Relaxed structures from a DFT study of the Σ37 (610)[001] symmetric tilt grain boundary in CsCl-type NiAl

They can include metastable forms and reference structures, such as a clean host or a free molecule. Learned potentials proposed many of the starting structures, and made any amorphous part.

One form of the boundary (60 Al and 60 Ni atoms), relaxed in r2SCAN:
120
Lattice="2.8638 0 0 0 17.4196 0 0 0 28.8256" pbc="T T T"
Al 0 2.863 0.111
Ni 1.432 10.125 0.34
Al 0 0 0.611
Ni 1.432 7.294 0.882
Al 0 14.556 1.111
Ni 1.432 4.48 1.37
Al 0 11.782 1.53
Ni 1.432 1.659 1.748
Al 0 8.992 2
Ni 1.432 16.204 2.269
Al 0 6.134 2.516
Ni 1.432 13.364 2.798
Al 0 3.263 2.965
Ni 1.432 10.639 3.183
Al 0 0.464 3.397
Ni 1.432 7.9 3.637
Al 0 15.012 3.939
Ni 1.432 4.855 4.145
Al 0 12.216 4.481
Ni 1.432 2.081 4.6
Al 0 9.547 4.891
Ni 1.432 16.784 5.043
Al 0 6.637 5.166
Ni 1.432 13.734 5.733
Al 0 3.639 5.891
Al 0 0.991 6.349
Ni 1.432 11.178 6.317
Ni 1.432 8.32 6.407
Al 0 15.52 6.536
Ni 1.432 5.382 6.642
Ni 1.432 2.588 7.817
Al 0 6.96 7.817
Al 0 9.816 7.817
Al 0 12.798 7.817
Ni 1.432 17.069 7.817
Ni 1.432 5.382 8.992
Al 0 15.52 9.099
Ni 1.432 8.32 9.228
Al 0 0.991 9.285
Ni 1.432 11.178 9.317
Al 0 3.639 9.743
Ni 1.432 13.734 9.902
Al 0 6.637 10.468
Ni 1.432 16.784 10.592
Al 0 9.547 10.743
Ni 1.432 2.081 11.035
Al 0 12.216 11.154
Ni 1.432 4.855 11.49
Al 0 15.012 11.696
Ni 1.432 7.9 11.997
Al 0 0.464 12.238
Ni 1.432 10.639 12.452
Al 0 3.263 12.67
Ni 1.432 13.364 12.837
Al 0 6.134 13.118
Ni 1.432 16.204 13.365
Al 0 8.992 13.635
Ni 1.432 1.659 13.886
Al 0 11.782 14.104
Ni 1.432 4.48 14.265
Al 0 14.556 14.524
Ni 1.432 7.294 14.753
Al 0 0 15.024
Ni 1.432 10.125 15.295
Al 0 2.863 15.524
Ni 1.432 12.94 15.782
Al 0 5.638 15.943
Ni 1.432 15.761 16.161
Al 0 8.428 16.413
Ni 1.432 1.215 16.682
Al 0 11.286 16.929
Ni 1.432 4.056 17.211
Al 0 14.156 17.377
Ni 1.432 6.78 17.596
Al 0 16.956 17.81
Ni 1.432 9.52 18.05
Al 0 2.408 18.352
Ni 1.432 12.565 18.557
Al 0 5.204 18.894
Ni 1.432 15.339 19.013
Al 0 7.873 19.304
Ni 1.432 0.635 19.456
Al 0 10.782 19.579
Ni 1.432 3.685 20.146
Al 0 13.78 20.304
Ni 1.432 6.241 20.73
Ni 1.432 9.1 20.82
Al 0 16.429 20.762
Al 0 1.9 20.949
Ni 1.432 12.037 21.055
Ni 1.432 0.351 22.23
Al 0 4.622 22.23
Al 0 7.604 22.23
Al 0 10.46 22.23
Ni 1.432 14.832 22.23
Ni 1.432 12.037 23.405
Al 0 1.9 23.511
Ni 1.432 9.1 23.641
Ni 1.432 6.241 23.73
Al 0 16.429 23.698
Al 0 13.78 24.156
Ni 1.432 3.685 24.315
Al 0 10.782 24.881
Ni 1.432 0.635 25.005
Al 0 7.873 25.156
Ni 1.432 15.339 25.447
Al 0 5.204 25.566
Ni 1.432 12.565 25.903
Al 0 2.408 26.109
Ni 1.432 9.52 26.41
Al 0 16.956 26.65
Ni 1.432 6.78 26.864
Al 0 14.156 27.083
Ni 1.432 4.056 27.25
Al 0 11.286 27.531
Ni 1.432 1.215 27.778
Al 0 8.428 28.047
Ni 1.432 15.761 28.299
Al 0 5.638 28.517
Ni 1.432 12.94 28.678

One form of the boundary (118 Al and 118 Ni atoms), relaxed in r2SCAN:
236
Lattice="5.7275 0 0 2.8638 17.4196 0 0 0 28.38" pbc="T T T"
Ni 4.295 13.079 0.135
Ni 7.16 13.079 0.135
Al 2.864 2.951 0.359
Al 5.728 2.951 0.356
Ni 4.297 10.268 0.508
Ni 7.158 10.268 0.508
Al 2.864 0.126 0.899
Al 5.728 0.13 0.896
Ni 1.432 7.409 1.044
Ni 4.295 7.409 1.044
Al 2.864 14.71 1.396
Al 5.728 14.708 1.386
Ni 1.433 4.56 1.564
Ni 4.295 4.56 1.564
Al 2.864 11.894 1.739
Al 5.728 11.899 1.744
Ni 1.435 1.799 2.018
Ni 4.293 1.799 2.018
Al 2.864 9.1 2.149
Al 5.728 9.1 2.149
Ni 4.281 16.379 2.583
Ni 7.174 16.379 2.583
Al 2.864 6.207 2.685
Al 5.728 6.207 2.685
Ni 4.282 13.475 3.012
Ni 7.173 13.475 3.012
Al 5.728 3.41 3.241
Al 2.864 3.408 3.251
Ni 4.295 10.733 3.355
Ni 7.16 10.733 3.355
Al 2.864 0.696 3.714
Al 5.728 0.7 3.714
Ni 1.432 7.969 3.757
Ni 4.295 7.969 3.757
Al 5.728 15.103 4.144
Al 2.864 15.103 4.278
Ni 1.43 4.964 4.452
Ni 4.297 4.964 4.452
Al 2.864 12.279 4.674
Al 5.728 12.278 4.658
Ni 1.418 2.406 5.05
Ni 4.31 2.406 5.05
Al 2.864 9.598 5.014
Al 5.728 9.598 5.014
Ni 4.313 16.921 5.239
Ni 7.142 16.921 5.239
Al 2.864 6.743 5.265
Al 5.728 6.746 5.265
Ni 4.323 13.717 5.952
Ni 7.132 13.717 5.952
Al 5.728 1.022 6.543
Al 2.864 1.099 6.529
Al 2.864 4.07 6.511
Al 5.728 4.067 6.511
Ni 1.432 8.349 6.508
Ni 4.295 8.349 6.508
Ni 4.299 11.149 6.453
Ni 7.156 11.149 6.453
Ni 2.864 15.532 6.688
Al 5.728 15.554 6.656
Al 2.864 6.851 7.794
Al 5.728 6.854 7.795
Al 2.864 9.77 7.928
Al 5.728 9.766 7.932
Al 2.864 12.807 7.904
Al 5.728 12.756 7.949
Ni 4.339 17.08 7.929
Ni 7.116 17.08 7.929
Ni 1.422 2.479 7.996
Ni 4.305 2.479 7.996
Ni 1.43 5.046 8.549
Ni 4.297 5.046 8.549
Al 2.864 15.43 9.012
Ni 1.433 8.174 9.241
Ni 4.295 8.174 9.241
Al 5.728 15.458 9.171
Al 2.864 0.893 9.428
Al 5.728 0.883 9.407
Ni 4.29 11.123 9.404
Ni 7.165 11.123 9.404
Al 2.864 3.563 9.797
Al 5.728 3.562 9.803
Ni 4.293 13.69 9.988
Ni 7.162 13.69 9.988
Al 2.864 6.386 10.333
Al 5.728 6.387 10.334
Ni 4.269 16.653 10.651
Ni 7.186 16.653 10.651
Al 2.864 9.409 10.752
Al 5.728 9.409 10.751
Ni 1.43 1.999 11.089
Ni 4.297 1.999 11.089
Al 2.864 12.126 11.2
Al 5.728 12.125 11.197
Ni 1.433 4.736 11.461
Ni 4.294 4.736 11.461
Al 2.864 14.915 11.72
Al 5.728 14.921 11.753
Ni 1.432 7.678 11.912
Ni 4.296 7.678 11.912
Al 2.864 0.367 12.279
Al 5.728 0.376 12.292
Ni 4.297 10.512 12.436
Ni 7.158 10.512 12.436
Al 2.864 3.156 12.717
Al 5.728 3.156 12.719
Ni 4.295 13.277 12.879
Ni 7.16 13.277 12.879
Al 2.864 5.976 13.084
Al 5.728 5.977 13.082
Ni 4.293 16.119 13.391
Ni 7.162 16.119 13.391
Al 2.864 8.837 13.566
Al 5.728 8.836 13.566
Ni 1.434 1.536 13.95
Ni 4.294 1.536 13.95
Al 2.864 11.668 14.087
Al 5.728 11.669 14.086
Ni 1.431 4.34 14.325
Ni 4.296 4.34 14.325
Al 2.864 14.469 14.546
Al 5.728 14.469 14.549
Ni 1.433 7.151 14.698
Ni 4.294 7.151 14.698
Al 2.864 17.29 15.086
Al 5.728 17.293 15.089
Ni 4.296 10.01 15.234
Ni 7.159 10.01 15.234
Al 2.864 2.712 15.576
Al 5.728 2.71 15.586
Ni 4.297 12.859 15.754
Ni 7.159 12.859 15.754
Al 2.864 5.521 15.934
Al 5.728 5.526 15.929
Ni 4.298 15.62 16.208
Ni 7.157 15.62 16.208
Al 2.864 8.32 16.339
Al 5.728 8.319 16.339
Ni 1.418 1.04 16.773
Ni 4.31 1.04 16.773
Al 2.864 11.212 16.875
Al 5.728 11.213 16.875
Ni 1.419 3.945 17.202
Ni 4.309 3.945 17.202
Al 2.864 14.009 17.431
Al 5.728 14.012 17.441
Ni 1.431 6.687 17.545
Ni 4.296 6.687 17.545
Ni 4.296 9.451 17.947
Ni 7.159 9.451 17.947
Al 2.864 16.72 17.904
Al 5.728 16.723 17.904
Al 2.864 2.316 18.334
Al 5.728 2.317 18.468
Ni 4.294 12.455 18.642
Ni 7.161 12.455 18.642
Al 2.864 5.141 18.848
Al 5.728 5.141 18.864
Al 2.864 7.822 19.204
Al 5.728 7.821 19.204
Ni 4.281 15.014 19.24
Ni 7.174 15.014 19.24
Ni 1.45 0.499 19.429
Ni 4.278 0.499 19.429
Al 2.864 10.674 19.455
Al 5.728 10.676 19.455
Ni 1.459 3.703 20.142
Ni 4.269 3.703 20.142
Ni 1.435 6.27 20.643
Ni 4.293 6.27 20.643
Ni 4.296 9.071 20.698
Ni 7.159 9.071 20.698
Al 5.728 13.35 20.701
Al 2.864 13.353 20.701
Al 5.728 16.32 20.719
Al 2.864 16.397 20.733
Al 2.864 1.866 20.846
Ni 5.728 1.887 20.878
Al 2.864 10.566 21.985
Al 5.728 10.568 21.984
Ni 1.475 0.339 22.119
Ni 4.252 0.339 22.119
Al 5.728 4.613 22.094
Al 2.864 4.663 22.139
Al 5.728 7.65 22.118
Al 2.864 7.654 22.122
Ni 4.286 14.941 22.186
Ni 7.169 14.941 22.186
Ni 4.294 12.374 22.739
Ni 7.161 12.374 22.739
Al 5.728 1.99 23.202
Al 2.864 1.961 23.361
Ni 4.297 9.246 23.431
Ni 7.159 9.246 23.431
Ni 1.426 6.296 23.594
Ni 4.301 6.296 23.594
Al 2.864 16.537 23.597
Al 5.728 16.527 23.618
Al 2.864 13.857 23.993
Al 5.728 13.857 23.987
Ni 1.429 3.73 24.178
Ni 4.298 3.73 24.178
Al 2.864 11.033 24.524
Al 5.728 11.033 24.523
Ni 1.406 0.766 24.841
Ni 4.322 0.766 24.841
Al 2.864 8.011 24.941
Al 5.728 8.011 24.942
Ni 4.294 15.42 25.279
Ni 7.161 15.42 25.279
Al 2.864 5.294 25.387
Al 5.728 5.294 25.39
Ni 4.297 12.683 25.651
Ni 7.158 12.683 25.651
Al 2.864 2.499 25.943
Al 5.728 2.504 25.91
Ni 4.296 9.741 26.102
Ni 7.159 9.741 26.102
Al 2.864 17.044 26.482
Al 5.728 17.053 26.469
Ni 1.433 6.907 26.626
Ni 4.295 6.907 26.626
Al 2.864 14.263 26.909
Al 5.728 14.264 26.907
Ni 1.431 4.142 27.069
Ni 4.296 4.142 27.069
Al 2.864 11.443 27.272
Al 5.728 11.444 27.274
Ni 1.429 1.301 27.581
Ni 4.298 1.301 27.581
Al 2.864 8.584 27.756
Al 5.728 8.583 27.756
Ni 4.298 15.883 28.14
Ni 7.158 15.883 28.14
Al 2.864 5.751 28.276
Al 5.728 5.752 28.277

One form of the boundary (60 Al and 60 Ni atoms), relaxed in r2SCAN:
120
Lattice="2.8638 0 0 0 17.4196 0 0 0 28.8272" pbc="T T T"
Al 0 4.478 0.066
Ni 1.432 11.767 0.376
Al 0 1.655 0.511
Ni 1.432 9.004 0.811
Al 0 16.2 1.102
Ni 1.432 6.146 1.268
Al 0 13.385 1.647
Ni 1.432 3.259 1.71
Al 0 10.643 2.051
Ni 1.432 0.469 2.162
Al 0 7.867 2.421
Al 0 4.886 2.827
Ni 1.432 14.997 2.84
Ni 1.432 12.221 3.35
Al 0 2.07 3.359
Ni 1.432 9.563 3.72
Ni 1.432 6.64 3.927
Al 0 16.769 3.86
Ni 1.432 3.6 4.561
Al 0 13.819 4.639
Ni 1.432 1.054 5.134
Al 0 11.142 5.148
Al 0 8.254 5.195
Al 0 5.358 5.366
Ni 1.432 15.599 5.403
Al 0 2.668 6.615
Ni 1.432 6.888 6.615
Ni 1.432 9.712 6.615
Ni 1.432 12.797 6.615
Al 0 17.167 6.615
Ni 1.432 15.599 7.826
Al 0 5.358 7.864
Al 0 8.254 8.034
Ni 1.432 1.054 8.096
Al 0 11.142 8.082
Al 0 13.819 8.591
Ni 1.432 3.6 8.669
Ni 1.432 6.64 9.303
Al 0 16.769 9.369
Ni 1.432 9.563 9.51
Al 0 2.07 9.871
Ni 1.432 12.221 9.88
Al 0 4.886 10.402
Ni 1.432 14.997 10.39
Al 0 7.867 10.808
Ni 1.432 0.469 11.068
Al 0 10.643 11.178
Ni 1.432 3.259 11.52
Al 0 13.385 11.582
Ni 1.432 6.146 11.961
Al 0 16.2 12.128
Ni 1.432 9.004 12.418
Al 0 1.655 12.718
Ni 1.432 11.767 12.853
Al 0 4.478 13.163
Ni 1.432 14.547 13.255
Al 0 7.302 13.589
Ni 1.432 0 13.822
Al 0 10.118 14.055
Ni 1.432 2.872 14.388
Al 0 12.941 14.48
Ni 1.432 5.653 14.79
Al 0 15.764 14.925
Ni 1.432 8.416 15.225
Al 0 1.22 15.516
Ni 1.432 11.274 15.682
Al 0 4.035 16.061
Ni 1.432 14.161 16.123
Al 0 6.777 16.465
Ni 1.432 16.951 16.575
Al 0 9.553 16.835
Al 0 12.534 17.241
Ni 1.432 2.423 17.254
Ni 1.432 5.198 17.764
Al 0 15.35 17.773
Ni 1.432 7.856 18.134
Al 0 0.651 18.274
Ni 1.432 10.78 18.34
Ni 1.432 13.82 18.974
Al 0 3.601 19.052
Ni 1.432 16.365 19.548
Al 0 6.277 19.561
Al 0 9.166 19.609
Ni 1.432 1.821 19.817
Al 0 12.062 19.779
Al 0 0.253 21.028
Ni 1.432 4.623 21.028
Ni 1.432 7.708 21.028
Ni 1.432 10.532 21.028
Al 0 14.752 21.028
Ni 1.432 1.821 22.24
Al 0 12.062 22.277
Al 0 9.166 22.448
Al 0 6.277 22.495
Ni 1.432 16.365 22.509
Al 0 3.601 23.004
Ni 1.432 13.82 23.083
Ni 1.432 10.78 23.716
Al 0 0.651 23.783
Ni 1.432 7.856 23.923
Ni 1.432 5.198 24.293
Al 0 15.35 24.284
Ni 1.432 2.423 24.803
Al 0 12.534 24.816
Al 0 9.553 25.222
Ni 1.432 16.951 25.482
Al 0 6.777 25.592
Ni 1.432 14.161 25.933
Al 0 4.035 25.996
Ni 1.432 11.274 26.375
Al 0 1.22 26.541
Ni 1.432 8.416 26.832
Al 0 15.764 27.132
Ni 1.432 5.653 27.267
Al 0 12.941 27.577
Ni 1.432 2.872 27.668
Al 0 10.118 28.002
Ni 1.432 0 28.235
Al 0 7.302 28.468
Ni 1.432 14.547 28.802

One form of the boundary (64 Al and 64 Ni atoms), relaxed in r2SCAN:
128
Lattice="2.8638 0 0 0 17.4196 0 0 0 30.6974" pbc="T T T"
Al 0 2.815 0.163
Ni 1.432 10.023 0.516
Al 0 0.067 0.601
Ni 1.432 7.166 0.938
Al 0 14.665 1.032
Ni 1.432 4.423 1.408
Al 0 11.732 1.585
Ni 1.432 1.685 1.852
Al 0 8.821 2.127
Ni 1.432 16.313 2.205
Al 0 6.038 2.632
Ni 1.432 13.473 2.63
Al 0 3.286 3.11
Ni 1.432 10.482 3.243
Al 0 0.478 3.469
Ni 1.432 7.68 3.808
Al 0 15.121 3.81
Al 0 12.258 4.238
Ni 1.432 4.946 4.362
Ni 1.432 2.023 4.747
Al 0 9.333 4.99
Ni 1.432 16.686 5.084
Ni 1.432 13.977 5.386
Al 0 6.662 5.567
Ni 1.432 11.079 5.799
Al 0 3.622 5.928
Al 0 0.794 6.412
Al 0 15.537 6.764
Ni 1.432 8.426 6.911
Al 0 12.766 6.883
Ni 1.432 5.362 7.061
Ni 1.432 2.236 7.717
Ni 1.432 11.381 8.169
Ni 1.432 17.069 8.236
Ni 1.432 14.225 8.267
Al 0 6.917 8.414
Al 0 4.023 8.506
Al 0 9.604 8.783
Al 0 12.671 9.584
Al 0 15.622 9.698
Al 0 1.183 9.762
Ni 1.432 5.461 9.844
Ni 1.432 8.131 10.137
Ni 1.432 10.887 10.613
Al 0 3.818 11.049
Ni 1.432 14.03 11.025
Ni 1.432 16.906 11.223
Al 0 6.613 11.443
Ni 1.432 2.026 11.849
Al 0 9.358 11.804
Al 0 12.271 12.212
Ni 1.432 4.976 12.636
Al 0 15.193 12.58
Al 0 0.446 13.048
Ni 1.432 7.808 13.078
Ni 1.432 10.637 13.381
Al 0 3.223 13.643
Ni 1.432 13.52 13.799
Al 0 6.168 14.233
Ni 1.432 16.237 14.294
Ni 1.432 1.551 14.741
Al 0 9.043 14.662
Al 0 11.859 15.043
Ni 1.432 4.447 15.299
Al 0 14.604 15.512
Ni 1.432 7.397 15.864
Al 0 17.353 15.95
Ni 1.432 10.253 16.286
Al 0 2.755 16.381
Ni 1.432 12.997 16.757
Al 0 5.688 16.934
Ni 1.432 15.735 17.201
Al 0 8.599 17.476
Ni 1.432 1.106 17.554
Ni 1.432 3.947 17.979
Al 0 11.381 17.981
Al 0 14.134 18.459
Ni 1.432 6.937 18.592
Al 0 16.941 18.818
Al 0 2.298 19.159
Ni 1.432 9.74 19.157
Al 0 5.161 19.587
Ni 1.432 12.474 19.711
Ni 1.432 15.396 20.096
Al 0 8.086 20.339
Ni 1.432 0.733 20.432
Ni 1.432 3.442 20.734
Al 0 10.758 20.916
Ni 1.432 6.34 21.147
Al 0 13.798 21.277
Al 0 16.625 21.761
Al 0 1.882 22.112
Al 0 4.654 22.232
Ni 1.432 8.994 22.26
Ni 1.432 12.057 22.41
Ni 1.432 15.183 23.066
Ni 1.432 6.039 23.517
Ni 1.432 0.351 23.584
Ni 1.432 3.194 23.616
Al 0 10.502 23.763
Al 0 13.397 23.854
Al 0 7.815 24.131
Al 0 4.748 24.933
Al 0 1.798 25.047
Al 0 16.237 25.11
Ni 1.432 11.958 25.193
Ni 1.432 9.289 25.486
Ni 1.432 6.532 25.962
Ni 1.432 3.39 26.374
Al 0 13.602 26.398
Ni 1.432 0.514 26.571
Al 0 10.806 26.792
Al 0 8.061 27.152
Ni 1.432 15.394 27.198
Al 0 5.148 27.561
Al 0 2.227 27.929
Ni 1.432 12.443 27.985
Ni 1.432 9.611 28.427
Al 0 16.973 28.396
Ni 1.432 6.783 28.73
Al 0 14.196 28.992
Ni 1.432 3.899 29.148
Ni 1.432 1.183 29.643
Al 0 11.251 29.582
Al 0 8.376 30.011
Ni 1.432 15.869 30.089
Al 0 5.561 30.392
Ni 1.432 12.973 30.648

The cleaved cell (60 Al and 60 Ni atoms, net moment 1.1 μB), relaxed in r2SCAN:
120
Lattice="2.8638 0 0 0 17.4196 0 0 0 41.8256" pbc="T T F"
Al 0 15.597 6.237
Ni 1.432 8.045 6.406
Ni 1.432 14.025 7.339
Al 0 6.417 7.378
Al 0 9.327 7.813
Ni 1.432 16.797 7.759
Ni 1.432 2.072 8.217
Al 0 12.28 8.259
Ni 1.432 4.86 8.596
Al 0 15.142 8.931
Ni 1.432 7.676 9.1
Al 0 0.525 9.351
Ni 1.432 10.583 9.397
Al 0 3.248 9.738
Ni 1.432 13.419 10.027
Al 0 6.023 10.197
Al 0 8.925 10.643
Ni 1.432 16.296 10.578
Ni 1.432 1.663 11.072
Al 0 11.738 11.125
Ni 1.432 4.414 11.431
Al 0 14.579 11.677
Ni 1.432 7.235 11.821
Al 0 0.027 12.209
Ni 1.432 10.086 12.298
Al 0 2.842 12.682
Ni 1.432 12.903 12.844
Al 0 5.618 13.051
Ni 1.432 15.757 13.318
Al 0 8.409 13.458
Ni 1.432 1.216 13.867
Al 0 11.239 13.973
Ni 1.432 4.055 14.331
Al 0 14.115 14.473
Ni 1.432 6.778 14.676
Al 0 16.937 14.964
Ni 1.432 9.489 15.112
Al 0 2.418 15.502
Ni 1.432 12.512 15.625
Al 0 5.206 16.008
Ni 1.432 15.299 16.122
Al 0 7.863 16.392
Ni 1.432 0.625 16.591
Al 0 10.741 16.649
Ni 1.432 3.693 17.276
Al 0 13.739 17.401
Ni 1.432 6.236 17.852
Ni 1.432 9.077 17.921
Al 0 16.399 17.876
Al 0 1.895 18.075
Ni 1.432 11.991 18.128
Ni 1.432 0.332 19.34
Al 0 7.597 19.336
Al 0 10.447 19.322
Ni 1.432 14.803 19.341
Al 0 4.61 19.351
Ni 1.432 12.027 20.493
Al 0 1.887 20.62
Ni 1.432 9.097 20.737
Ni 1.432 6.236 20.834
Al 0 16.408 20.802
Al 0 13.757 21.273
Ni 1.432 3.675 21.432
Al 0 10.776 21.983
Ni 1.432 0.621 22.104
Al 0 7.876 22.257
Ni 1.432 15.323 22.553
Al 0 5.201 22.667
Ni 1.432 12.541 23.016
Al 0 2.399 23.21
Ni 1.432 9.513 23.514
Al 0 16.946 23.746
Ni 1.432 6.786 23.955
Al 0 14.138 24.189
Ni 1.432 4.051 24.342
Al 0 11.259 24.656
Ni 1.432 1.203 24.873
Al 0 8.425 25.162
Ni 1.432 15.761 25.386
Al 0 5.639 25.596
Ni 1.432 12.924 25.792
Al 0 2.852 26.026
Ni 1.432 10.1 26.324
Al 0 0.004 26.532
Ni 1.432 7.275 26.816
Al 0 14.566 27.015
Ni 1.432 4.48 27.241
Al 0 11.767 27.476
Ni 1.432 1.659 27.684
Al 0 8.935 27.973
Ni 1.432 16.218 28.179
Al 0 6.106 28.439
Ni 1.432 13.405 28.675
Al 0 3.3 28.861
Ni 1.432 10.594 29.13
Al 0 0.458 29.333
Ni 1.432 7.751 29.614
Al 0 15.043 29.859
Ni 1.432 4.93 30.073
Al 0 12.256 30.326
Ni 1.432 2.126 30.475
Al 0 9.392 30.796
Ni 1.432 16.697 30.982
Al 0 6.587 31.269
Ni 1.432 13.897 31.575
Al 0 3.737 31.707
Ni 1.432 11.044 31.884
Al 0 0.968 32.117
Ni 1.432 8.227 32.493
Al 0 15.554 32.732
Ni 1.432 5.36 32.832
Al 0 12.686 33.182
Ni 1.432 2.617 33.403
Al 0 9.887 33.635
Ni 1.432 17.258 33.69
Al 0 7.028 34.114
Al 0 4.224 34.601
Ni 1.432 11.488 34.646
Al 0 1.298 34.889
Ni 1.432 5.837 35.588

The cleaved cell (60 Al and 60 Ni atoms), relaxed in r2SCAN:
120
Lattice="2.8638 0 0 0 17.4196 0 0 0 41.8256" pbc="T T F"
Al 0 1.411 6.119
Al 0 6.995 6.99
Ni 1.432 17.289 7.254
Ni 1.432 2.651 7.619
Al 0 12.543 7.864
Ni 1.432 5.382 8.065
Al 0 15.556 8.179
Ni 1.432 8.171 8.531
Al 0 0.999 8.828
Ni 1.432 10.973 8.968
Al 0 3.778 9.234
Ni 1.432 13.873 9.319
Al 0 6.554 9.709
Ni 1.432 16.713 9.954
Al 0 9.368 10.125
Ni 1.432 2.142 10.472
Al 0 12.189 10.589
Ni 1.432 4.915 10.907
Al 0 15.017 11.044
Ni 1.432 7.734 11.358
Al 0 0.456 11.604
Ni 1.432 10.557 11.804
Al 0 3.288 12.1
Ni 1.432 13.372 12.239
Al 0 6.091 12.529
Ni 1.432 16.19 12.732
Al 0 8.916 12.979
Ni 1.432 1.639 13.267
Al 0 11.739 13.449
Ni 1.432 4.458 13.734
Al 0 14.537 13.899
Ni 1.432 7.258 14.154
Al 0 17.397 14.397
Ni 1.432 10.082 14.63
Al 0 2.824 14.925
Ni 1.432 12.903 15.136
Al 0 5.623 15.363
Ni 1.432 15.732 15.53
Al 0 8.412 15.791
Ni 1.432 1.173 16.068
Al 0 11.245 16.284
Ni 1.432 4.032 16.598
Al 0 14.119 16.739
Ni 1.432 6.771 16.992
Al 0 16.916 17.186
Ni 1.432 9.499 17.43
Al 0 2.378 17.731
Ni 1.432 12.524 17.916
Al 0 5.183 18.281
Ni 1.432 15.3 18.381
Al 0 7.856 18.692
Ni 1.432 0.602 18.826
Al 0 10.758 18.957
Ni 1.432 3.656 19.516
Al 0 13.742 19.664
Ni 1.432 6.214 20.118
Al 0 16.393 20.128
Ni 1.432 9.077 20.209
Al 0 1.868 20.319
Ni 1.432 12.011 20.437
Ni 1.432 0.319 21.593
Al 0 4.589 21.604
Al 0 7.576 21.616
Al 0 10.434 21.617
Ni 1.432 14.796 21.594
Ni 1.432 11.997 22.799
Al 0 1.875 22.874
Ni 1.432 9.065 23.025
Ni 1.432 6.208 23.11
Al 0 16.399 23.06
Al 0 13.748 23.527
Ni 1.432 3.658 23.682
Al 0 10.743 24.271
Ni 1.432 0.613 24.36
Al 0 7.832 24.543
Ni 1.432 15.315 24.808
Al 0 5.163 24.954
Ni 1.432 12.535 25.293
Al 0 2.381 25.473
Ni 1.432 9.476 25.798
Al 0 16.941 26.001
Ni 1.432 6.737 26.256
Al 0 14.141 26.447
Ni 1.432 4.009 26.648
Al 0 11.247 26.915
Ni 1.432 1.191 27.139
Al 0 8.382 27.437
Ni 1.432 15.769 27.641
Al 0 5.588 27.902
Ni 1.432 12.923 28.042
Al 0 2.813 28.329
Ni 1.432 10.077 28.554
Al 0 17.416 28.812
Ni 1.432 7.232 29.09
Al 0 14.574 29.266
Ni 1.432 4.413 29.565
Al 0 11.749 29.71
Ni 1.432 1.632 29.987
Al 0 8.929 30.212
Ni 1.432 16.215 30.448
Al 0 6.069 30.728
Ni 1.432 13.381 30.863
Al 0 3.233 31.235
Ni 1.432 10.602 31.357
Al 0 0.443 31.655
Ni 1.432 7.764 31.833
Al 0 15.019 32.131
Ni 1.432 4.889 32.349
Al 0 12.252 32.596
Ni 1.432 2.125 32.963
Al 0 9.426 33.009
Ni 1.432 16.648 33.257
Al 0 6.614 33.495
Ni 1.432 13.847 33.663
Al 0 3.804 34.147
Ni 1.432 11.06 34.178
Al 0 0.768 34.395
Ni 1.432 8.245 34.634
Ni 1.432 5.544 35.027
Al 0 9.863 35.706
